Relaxed surfaces of BOF (Pbca)

Miller indices refer to the conventional cell with roughly a = 4.6 Å, b = 4.1 Å, c = 12.0 Å. A slab's termination, or an adsorbate's site, needn't be the most stable one. Unless it was free, the lattice is the bulk crystal's, which may come from another functional.

A (001) slab (8 B, 8 F and 8 O atoms), relaxed in r2SCAN:
24
Lattice="4.1356 0 0 0 4.6256 0 0 0 23.0034" pbc="T T F"
F 3.079 2.394 6.595
F 1.011 4.545 6.595
B 3.311 2.743 7.859
B 1.243 4.195 7.859
O 0.62 2.87 8.194
O 2.688 4.069 8.194
O 0.62 0.557 8.823
O 2.688 1.756 8.823
B 3.312 0.43 9.158
B 1.244 1.883 9.158
F 3.079 0.079 10.421
F 1.011 2.233 10.421
F 3.124 2.392 12.583
F 1.056 4.546 12.583
B 2.892 2.743 13.846
B 0.824 4.196 13.846
O 1.448 2.87 14.18
O 3.516 4.069 14.18
O 1.448 0.557 14.81
O 3.516 1.756 14.81
B 2.892 0.43 15.145
B 0.824 1.883 15.145
F 3.124 0.081 16.408
F 1.057 2.232 16.408
